Relaxed structures: amorphous Fe82Si8P5Zr5

A learned potential made each cell by melting and quenching, and DFT then relaxed it at 0 K.

A cell of the glass, with its volume free (Fe80P4Si8Zr5), relaxed in r2SCAN:
97
Lattice="10.6539 0 0 0 10.6539 0 0 0 10.6539" pbc="T T T"
Fe 10.17 5.293 0.014
Fe 3.552 8.088 0.267
Zr 0.919 9.284 0.36
Fe 1.833 1.74 0.527
Fe 5.811 7.229 0.489
Si 5.395 9.913 0.508
Fe 9.36 7.608 0.606
Fe 4.589 1.555 0.744
Fe 8.617 3.638 0.886
Fe 10.024 1.24 0.954
Fe 1.547 6.349 1.117
Fe 5.745 4.457 1.295
Si 7.689 6.026 1.394
Zr 7.239 1.376 1.478
Fe 3.256 10.306 1.489
Fe 3.109 3.944 1.636
Fe 0.592 3.953 1.798
Fe 7.11 8.948 1.835
Fe 3.915 6.257 2.029
Fe 9.431 9.98 2.203
Fe 4.811 8.539 2.409
Fe 9.751 5.885 2.464
Fe 2.473 8.236 2.58
P 5.07 2.604 2.671
Si 0.19 7.978 2.711
Fe 2.942 1.663 2.763
Fe 1.261 10.357 2.808
Fe 5.331 0.255 3.024
Fe 0.467 1.933 3.012
Fe 7.655 4.22 3.035
Fe 6.107 6.447 3.163
Fe 8.544 7.988 3.399
Fe 1.652 5.919 3.496
Fe 8.886 2.076 3.565
Fe 4.457 4.52 3.719
Fe 7.591 10.536 3.787
Fe 2.007 3.492 4.104
Fe 9.984 4.292 4.115
Fe 3.605 9.917 4.237
Fe 6.62 2.2 4.412
Fe 3.802 7.252 4.361
Fe 10.119 0.04 4.512
Fe 5.97 8.564 4.513
Si 1.799 1.012 4.762
Fe 10.214 6.749 4.801
Fe 4.136 1.874 4.892
P 6.471 4.683 4.87
Fe 7.767 6.492 5.101
Zr 1.467 8.688 5.196
Fe 10.648 2.527 5.511
P 3.284 4.86 5.594
Si 8.093 9.209 5.568
Fe 8.149 3.469 5.77
Fe 1.072 5.039 5.821
Fe 8.506 0.993 5.975
Fe 5.168 6.256 5.956
Zr 5.803 0.16 6.248
Fe 5.174 3.575 6.252
Fe 2.346 2.775 6.455
Fe 3.155 0.306 6.568
Si 9.475 5.178 6.569
Fe 4.082 8.669 6.585
Fe 10.046 9.555 6.83
Fe 0.827 0.691 6.878
Fe 2.709 6.695 6.863
Fe 6.455 8.092 6.927
Fe 8.729 7.546 7.008
Fe 0.367 7.016 7.149
Fe 7.125 5.463 7.305
Fe 7.012 2.309 7.612
Fe 9.731 2.202 7.696
Fe 4.389 2.095 7.857
Fe 3.004 4.578 8.037
Fe 1.503 9.14 7.951
Fe 8.002 10.189 8.072
Fe 0.519 4.482 8.173
Si 5.318 4.342 8.468
Fe 5.152 6.75 8.489
Fe 1.77 2.284 8.694
P 3.266 7.991 8.713
Fe 8.571 3.987 8.788
Fe 9.305 6.231 8.8
Fe 5.537 9.081 8.942
Fe 9.968 8.529 8.988
Fe 10.64 0.42 9.207
Zr 3.331 0.057 9.328
Fe 7.516 7.811 9.276
Fe 6.112 0.77 9.406
Fe 1.316 6.705 9.374
Fe 8.439 1.616 9.647
Fe 6.971 5.455 9.865
Fe 10.492 2.918 10.046
Fe 3.818 3.118 9.958
Fe 6.427 3.058 10.036
Si 1.769 4.328 10.269
Fe 3.887 5.616 10.276
Fe 8.572 9.957 10.529

A cell of the glass, with its volume free (Fe83P6Si8Zr5), relaxed in r2SCAN:
102
Lattice="10.834 0 0 0 10.834 0 0 0 10.834" pbc="T T T"
Fe 4.955 10.367 0.199
Si 10.124 9.445 0.271
Fe 6.946 5.847 0.428
Fe 8.474 7.829 0.432
Fe 6.313 1.594 0.481
Fe 2.264 6.506 0.489
Fe 1.698 8.971 0.515
Fe 8.879 0.976 0.747
Si 7.734 3.455 0.679
Fe 9.335 5.345 0.729
Fe 2.595 0.335 1.021
Si 4.072 8.245 1.016
Fe 0.717 4.401 1.3
Fe 6.439 8.515 1.512
Fe 0.592 1.782 1.619
Fe 2.702 2.854 1.666
Zr 5.178 4.065 1.874
Fe 4.607 1.247 2.152
Fe 9.568 3.091 2.239
Fe 8.75 9.325 2.22
Fe 6.829 10.791 2.18
Zr 10.719 7.359 2.274
Fe 0.317 10.364 2.265
Fe 2.502 5.167 2.633
Fe 5.008 6.896 2.676
Fe 7.913 6.918 2.747
Fe 7.156 2.218 2.8
Fe 7.826 4.572 2.896
Fe 4.856 9.753 2.948
P 8.987 0.738 3.009
Zr 2.447 8.829 3.111
Fe 2.39 0.933 3.455
Fe 1.028 3.247 3.506
Fe 10.264 5.073 3.83
Fe 3.55 2.969 3.952
Fe 7.073 9.059 4.05
Fe 10.785 1.336 4.173
P 6.384 5.794 4.203
Fe 5.289 1.019 4.363
Fe 4.171 5.269 4.352
Fe 9.823 9.857 4.381
Fe 2.189 6.663 4.455
Fe 8.869 2.812 4.558
Fe 6.248 3.353 4.837
Fe 9.233 7.507 4.793
P 0.607 8.253 4.883
P 3.723 10.138 4.932
Fe 7.724 0.683 5.089
Fe 4.589 7.672 5.051
Fe 1.949 4.483 5.188
Fe 1.299 10.569 5.288
Fe 1.781 2.138 5.922
Fe 10.64 3.571 5.981
Zr 8.283 5.031 6.028
Fe 6.852 7.441 6.002
Fe 0.337 6.153 6.117
Fe 5.733 9.817 6.207
Fe 4.078 3.416 6.264
Fe 5.514 5.495 6.325
Fe 8.373 9.415 6.26
Fe 10.044 0.907 6.39
Si 5.934 1.592 6.539
Si 3.141 6.002 6.537
Fe 3.635 0.751 6.679
Zr 2.576 8.763 6.877
Fe 10.667 9.44 6.891
Fe 8.263 2.414 7.036
Fe 9.034 7.204 7.219
Fe 6.219 3.605 7.709
Fe 1.838 4.085 7.698
Fe 7.424 0.103 7.785
Fe 4.753 7.426 7.807
Fe 1.288 0.687 7.867
P 0.336 7.48 8.051
Fe 10.174 5.196 8.176
Fe 7.106 8.506 8.154
Fe 10.501 2.735 8.293
Fe 3.563 2.507 8.435
Fe 4.203 4.94 8.37
Fe 6.46 5.937 8.566
Si 5.079 9.769 8.57
Fe 9.676 0.371 8.826
Fe 2.262 6.424 8.824
Fe 9.289 8.862 8.946
Fe 5.564 1.217 8.973
Fe 8.184 4.267 9.207
Fe 0.947 9.342 9.159
Fe 3.079 0.123 9.358
Si 8.527 6.575 9.421
Fe 7.883 1.952 9.512
Fe 3.372 8.449 9.651
Si 0.839 4.676 9.875
Fe 5.72 3.724 10.03
Fe 1.698 2.389 10.148
Fe 5.894 8.05 10.101
Fe 7.432 10.144 10.332
Fe 0.019 7.083 10.361
Fe 0.548 0.439 10.481
Fe 3.148 4.278 10.453
Fe 4.592 6.172 10.535
Fe 10.009 2.95 10.61
P 4.074 2.03 10.76

A cell of the glass, with its volume free (Fe80P4Si8Zr5), relaxed in r2SCAN:
97
Lattice="10.6791 0 0 0 10.6791 0 0 0 10.6791" pbc="T T T"
Zr 6.368 4.94 0.23
Fe 1.746 4.3 0.254
Fe 8.595 3.058 0.448
Si 4.234 6.862 0.446
Fe 8.397 7.323 0.469
Fe 10.073 9.405 0.565
Si 6.338 1.853 0.948
Fe 3.929 9.073 1.012
Fe 1.403 0.109 1.102
Fe 9.804 5.006 1.249
Fe 1.866 6.658 1.215
Fe 4.11 0.725 1.522
Fe 0.27 2.658 1.489
Fe 6.436 10.022 1.541
Fe 3.625 4.91 1.624
Fe 2.615 2.63 1.927
Fe 6.054 7.561 2.136
Zr 8.925 0.878 2.247
Fe 10.325 7.458 2.171
Fe 4.932 3.122 2.274
Si 8.3 8.704 2.437
Fe 1.81 8.891 2.427
Fe 7.956 6.138 2.542
Fe 7.33 3.526 2.565
Fe 1.295 4.883 2.714
Fe 3.671 7.175 2.815
Fe 6.107 1.165 3.163
Fe 9.638 3.489 3.341
Fe 5.469 5.305 3.271
Fe 1.692 0.39 3.655
P 1.26 2.775 3.721
Si 9.966 5.755 3.795
Fe 10.371 9.499 3.765
Zr 4.546 9.612 3.807
Fe 3.75 1.694 3.96
Fe 1.243 7.048 4.001
Fe 3.325 4.064 4.227
Fe 7.633 10.198 4.211
Fe 7.851 2.148 4.552
Si 5.611 3.144 4.553
Fe 5.957 7.241 4.553
Fe 8.61 7.642 4.572
Fe 10.293 1.436 4.7
Fe 3.43 6.319 4.931
Zr 7.687 4.903 4.993
Fe 2.166 8.902 5.022
Fe 1.028 4.739 5.195
Fe 5.692 0.862 5.566
Si 2.994 0.307 5.708
P 0.051 8.283 5.828
Fe 1.664 2.46 5.971
Fe 6.388 9.212 5.961
Fe 5.291 5.128 6.065
Fe 9.451 3.329 6.303
Fe 9.81 6.134 6.309
Fe 8.719 9.277 6.324
Fe 8.645 0.973 6.384
Fe 4.059 2.574 6.377
Fe 0.452 10.535 6.441
Fe 1.615 6.823 6.623
Fe 4.366 7.764 6.596
Fe 6.682 2.751 6.748
Fe 7.191 7.003 6.691
Fe 3.029 4.908 6.878
Fe 4.502 10.155 7.412
Fe 0.527 4.538 7.58
Fe 2.15 9.045 7.626
Fe 2.408 0.962 7.81
Fe 6.833 0.52 7.887
Fe 0.212 1.836 7.907
Fe 7.471 4.687 7.899
Fe 6.401 8.74 8.213
Fe 4.999 3.949 8.26
Fe 5.323 6.348 8.376
Si 4.548 1.592 8.548
Fe 8.686 2.531 8.519
Fe 2.481 3.328 8.545
Zr 10.001 8.077 8.454
Fe 9.221 10.634 8.486
Fe 1.538 6.257 8.972
Si 7.532 6.747 9.041
Fe 3.957 8.263 9.118
Fe 0.823 10.399 9.165
Fe 9.391 5.354 9.309
Fe 6.519 2.541 9.408
Fe 10.634 3.459 9.726
Fe 3.543 5.224 9.685
Fe 3.187 10.482 9.788
P 7.911 9.33 9.955
Fe 5.572 10.545 9.991
Fe 7.898 0.788 10.347
Fe 1.906 1.847 10.25
Fe 1.656 8.508 10.346
Fe 10.177 1.199 10.399
Fe 6.112 8.051 10.483
Fe 4.178 2.917 10.591
P 10.63 6.798 10.651

A cell of the glass, with its volume free (Fe84P6Si8Zr5), relaxed in r2SCAN:
103
Lattice="10.8616 0 0 0 10.8616 0 0 0 10.8616" pbc="T T T"
Fe 5.463 6.962 0.038
Fe 2.865 8.293 0.093
Fe 10.453 2.744 0.24
Fe 2.794 5.731 0.325
Fe 7.267 8.759 0.264
Fe 7.14 5.155 0.663
Fe 8.352 0.763 0.79
P 8.243 3.098 1.075
Fe 6.055 0.138 1.178
Fe 1.957 1.6 1.166
Fe 9.506 5.077 1.221
Fe 1.3 9.965 1.155
Fe 9.822 9.459 1.347
Fe 3.668 10.465 1.263
Fe 5.955 3.037 1.351
Fe 3.529 3.585 1.414
Si 8.92 7.32 1.537
Fe 0.948 4.145 1.938
P 3.519 7.129 1.915
Fe 5.247 8.561 1.887
Fe 5.155 5.542 2.056
Fe 10.771 0.955 2.222
Zr 0.841 7.127 2.214
Fe 4.313 1.577 2.315
Fe 7.434 9.361 2.531
Fe 9.752 3.065 2.753
Fe 7.188 6.766 2.946
Fe 2.891 9.002 3.001
Fe 7.385 4.323 3.135
Si 2.94 5.08 3.077
Fe 2.338 0.469 3.411
Zr 7.272 1.503 3.441
P 9.246 10.394 3.391
Fe 2.408 2.86 3.539
Fe 4.996 3.644 3.521
Fe 0.52 9.726 3.518
Fe 5.114 10.498 3.48
Fe 9.755 5.516 3.613
Fe 9.324 7.966 3.876
Fe 3.46 6.982 4.333
Fe 5.606 8.309 4.281
Fe 1.185 5.599 4.548
Fe 0.274 3.374 4.647
Fe 5.692 5.8 4.561
Si 4.258 1.684 4.654
Fe 10.152 1.142 4.755
P 8.728 3.19 4.866
Fe 7.588 9.928 4.887
Fe 1.226 8.02 4.954
Fe 8.013 5.327 5.371
Zr 3.448 9.814 5.64
Fe 2.107 1.806 5.725
Fe 6.209 3.164 5.693
Fe 5.986 0.527 5.806
Fe 9.75 9.359 5.788
Si 0.893 10.605 5.798
Zr 3.606 4.405 5.882
Fe 10.225 6.66 5.968
Fe 7.647 7.611 5.95
Fe 8.404 1.412 6.411
Fe 4.543 7.335 6.452
Si 5.981 9.153 6.468
Fe 1.098 4.362 6.676
Fe 2.175 6.692 6.825
Fe 9.666 4.009 6.871
Fe 6.096 5.629 6.923
Fe 4.249 1.653 6.988
Fe 0.185 1.907 7.07
Fe 0.866 8.644 7.295
Fe 7.824 10.187 7.519
Fe 7.509 3.713 7.685
Si 8.421 5.987 7.686
Fe 2.238 0.153 7.773
Fe 6.457 1.578 7.935
Fe 10.302 10.648 7.908
Fe 2.489 2.751 8.037
Fe 9.358 8.155 7.973
Fe 4.964 10.427 8.095
Fe 5.026 3.725 8.187
Fe 10.779 6.029 8.272
Fe 3.275 8.68 8.332
Fe 6.634 8.05 8.604
Fe 2.358 4.986 8.701
Fe 4.254 6.418 8.733
Si 0.242 3.555 8.832
Fe 9.058 1.767 8.895
Fe 6.595 5.458 9.224
P 1.753 7.121 9.268
Fe 1.141 1.368 9.47
Fe 0.838 9.457 9.549
Fe 8.962 4.394 9.633
Fe 8.931 9.677 9.746
Fe 6.87 0.066 9.75
P 2.859 10.424 9.943
Fe 6.9 2.898 9.965
Fe 8.463 6.799 10.027
Zr 4.354 1.643 10.079
Fe 5.003 9.378 10.282
Fe 2.053 3.419 10.448
Fe 4.803 4.477 10.485
Fe 0.454 5.31 10.536
Fe 10.588 7.704 10.609
Si 10.429 0.349 10.69
